Relaxed crystal structures

GeSi4C5 (Cmc21), relaxed in r2SCAN+rVV10:
{"group": "Cmc2_1", "cell": {"a": 15.505, "b": 5.368, "c": 5.095}, "sites": [["Ge", "4a", 0, 0.3304, 0], ["Si", "8b", 0.2012, 0.3333, -0.0042], ["Si", "8b", 0.398, 0.3348, -0.0023], ["C", "4a", 0, 0.3203, 0.386], ["C", "8b", 0.1999, 0.3353, 0.3703], ["C", "8b", 0.3958, 0.3377, 0.3687]]}

Al2Si3C4O (Cmc21), relaxed in r2SCAN+rVV10:
{"group": "Cmc2_1", "cell": {"a": 3.132, "b": 26.749, "c": 5.064}, "sites": [["Al", "4a", 0, 0.0351, 0], ["Al", "4a", 0, 0.4307, 0.0017], ["Si", "4a", 0, 0.6338, -0.0147], ["Si", "4a", 0, 0.832, -0.017], ["Si", "4a", 0, 0.2331, -0.0168], ["O", "4a", 0, 0.0324, 0.3791], ["C", "4a", 0, 0.4338, 0.3813], ["C", "4a", 0, 0.6361, 0.3567], ["C", "4a", 0, 0.8336, 0.3589], ["C", "4a", 0, 0.2344, 0.3593]]}

Al2Si3C4O (P21), relaxed in r2SCAN+rVV10:
{"group": "P2_1", "cell": {"a": 5.363, "b": 5.078, "c": 8.308, "beta": 109.49}, "sites": [["Al", "2a", 0.172, 0.0032, 0.0009], ["Al", "2a", 0.7592, 0, 0.2105], ["Si", "2a", 0.5563, 0.0049, 0.7862], ["Si", "2a", 0.3631, -0.0093, 0.4038], ["Si", "2a", 0.97, -0.0033, 0.5994], ["O", "2a", 0.176, 0.3838, 0.0136], ["C", "2a", 0.76, 0.3889, 0.2002], ["C", "2a", 0.5861, 0.3632, 0.7929], ["C", "2a", 0.3603, 0.3664, 0.3967], ["C", "2a", 0.9576, 0.3654, 0.5906]]}

Al2Si8C9O (P21), relaxed in r2SCAN+rVV10:
{"group": "P2_1", "cell": {"a": 5.34, "b": 5.06, "c": 15.521, "beta": 90.3}, "sites": [["Al", "2a", 0.171, 0.003, -0.0005], ["Al", "2a", 0.6523, -0.0009, 0.1062], ["Si", "2a", 0.6641, 0.0054, 0.8918], ["Si", "2a", 0.1593, -0.0096, 0.2037], ["Si", "2a", 0.1717, -0.0026, 0.7967], ["Si", "2a", 0.6653, -0.0075, 0.3029], ["Si", "2a", 0.6688, -0.0064, 0.6982], ["Si", "2a", 0.1656, -0.0074, 0.4011], ["Si", "2a", 0.1684, -0.0066, 0.599], ["Si", "2a", 0.6668, -0.0068, 0.5006], ["O", "2a", 0.1704, 0.3835, 0.0072], ["C", "2a", 0.6601, 0.3887, 0.1025], ["C", "2a", 0.6923, 0.3638, 0.8966], ["C", "2a", 0.1612, 0.3666, 0.2009], ["C", "2a", 0.1656, 0.3664, 0.7933], ["C", "2a", 0.6636, 0.3682, 0.3019], ["C", "2a", 0.6676, 0.3689, 0.6976], ["C", "2a", 0.1646, 0.3685, 0.4001], ["C", "2a", 0.1672, 0.3688, 0.5978], ["C", "2a", 0.6661, 0.3687, 0.4998]]}

NaB7C2 (P4/mmm), relaxed in r2SCAN+rVV10:
{"group": "P4/mmm", "cell": {"a": 4.136, "c": 11.409}, "sites": [["Na", "2h", 0.5, 0.5, 0.2057], ["B", "4l", 0.2948, 0, 0], ["C", "2g", 0, 0, 0.0986], ["B", "2g", 0, 0, 0.2362], ["B", "8s", 0.2982, 0, 0.3427], ["C", "2g", 0, 0, 0.4358]]}

Al2Si8C9O (Cm), relaxed in r2SCAN+rVV10:
{"group": "Cm", "cell": {"a": 18.984, "b": 3.095, "c": 7.371, "beta": 104.62}, "sites": [["Al", "2a", 0.0313, 0, 0.9273], ["Al", "2a", 0.671, 0, 0.1731], ["Si", "2a", 0.637, 0, 0.7362], ["Si", "2a", 0.2381, 0, 0.5425], ["Si", "2a", 0.8361, 0, 0.3437], ["Si", "2a", 0.4334, 0, 0.1392], ["Si", "2a", 0.0684, 0, 0.3825], ["Si", "2a", 0.2701, 0, 0.9733], ["Si", "2a", 0.8699, 0, 0.7766], ["Si", "2a", 0.4719, 0, 0.5793], ["O", "2a", 0.1088, 0, 0.1784], ["C", "2a", 0.712, 0, 0.9572], ["C", "2a", 0.3124, 0, 0.7672], ["C", "2a", 0.9132, 0, 0.5681], ["C", "2a", 0.5126, 0, 0.3612], ["C", "2a", 0.1459, 0, 0.5928], ["C", "2a", 0.7463, 0, 0.4069], ["C", "2a", 0.3437, 0, 0.2039], ["C", "2a", 0.9409, 0, 1.0062], ["C", "2a", 0.549, 0, 0.7937]]}

Al2Si8C9O (Pmc21), relaxed in r2SCAN+rVV10:
{"group": "Pmc2_1", "cell": {"a": 3.1, "b": 26.696, "c": 5.054}, "sites": [["Al", "2a", 0, 0.0353, 0], ["Al", "2b", 0.5, 0.9302, 0.0017], ["Si", "2b", 0.5, 0.1347, -0.0147], ["Si", "2a", 0, 0.2345, -0.0166], ["Si", "2b", 0.5, 0.3341, -0.0164], ["Si", "2a", 0, 0.4336, -0.0164], ["Si", "2b", 0.5, 0.5331, -0.0165], ["Si", "2a", 0, 0.6326, -0.0165], ["Si", "2b", 0.5, 0.7319, -0.0166], ["Si", "2a", 0, 0.8311, -0.0169], ["O", "2a", 0, 0.0323, 0.3791], ["C", "2b", 0.5, 0.933, 0.381], ["C", "2b", 0.5, 0.1366, 0.3567], ["C", "2a", 0, 0.2353, 0.3594], ["C", "2b", 0.5, 0.3345, 0.3594], ["C", "2a", 0, 0.4339, 0.3595], ["C", "2b", 0.5, 0.5334, 0.3594], ["C", "2a", 0, 0.6329, 0.3594], ["C", "2b", 0.5, 0.7325, 0.3593], ["C", "2a", 0, 0.8323, 0.3588]]}

Al2Si8C9O (P3m1), relaxed in r2SCAN+rVV10:
{"group": "P3m1", "cell": {"a": 3.086, "c": 50.282}, "sites": [["Al", "1a", 0, 0, 0], ["O", "1b", "1/3", "2/3", 0.0131], ["Al", "1b", "1/3", "2/3", 0.0546], ["C", "1a", 0, 0, 0.0636], ["Si", "1a", 0, 0, 0.1004], ["C", "1b", "1/3", "2/3", 0.1133], ["Si", "1b", "1/3", "2/3", 0.1508], ["C", "1a", 0, 0, 0.1634], ["Si", "1a", 0, 0, 0.201], ["C", "1b", "1/3", "2/3", 0.2136], ["Si", "1b", "1/3", "2/3", 0.2511], ["C", "1a", 0, 0, 0.2637], ["Si", "1a", 0, 0, 0.3012], ["C", "1b", "1/3", "2/3", 0.3138], ["Si", "1b", "1/3", "2/3", 0.3514], ["C", "1a", 0, 0, 0.364], ["Si", "1a", 0, 0, 0.4015], ["C", "1b", "1/3", "2/3", 0.4141], ["Si", "1b", "1/3", "2/3", 0.4517], ["C", "1a", 0, 0, 0.4641], ["Al", "1a", 0, 0, 0.5027], ["C", "1b", "1/3", "2/3", 0.5231], ["Al", "1c", "2/3", "1/3", 0.5429], ["C", "1c", "2/3", "1/3", 0.5818], ["Si", "1a", 0, 0, 0.5937], ["C", "1a", 0, 0, 0.6318], ["Si", "1c", "2/3", "1/3", 0.6438], ["C", "1c", "2/3", "1/3", 0.6819], ["Si", "1a", 0, 0, 0.6939], ["C", "1a", 0, 0, 0.7319], ["Si", "1c", "2/3", "1/3", 0.744], ["C", "1c", "2/3", "1/3", 0.782], ["Si", "1a", 0, 0, 0.7941], ["C", "1a", 0, 0, 0.8321], ["Si", "1c", "2/3", "1/3", 0.8441], ["C", "1c", "2/3", "1/3", 0.8822], ["Si", "1a", 0, 0, 0.894], ["C", "1a", 0, 0, 0.9322], ["Si", "1c", "2/3", "1/3", 0.9434], ["O", "1c", "2/3", "1/3", 0.9772]]}
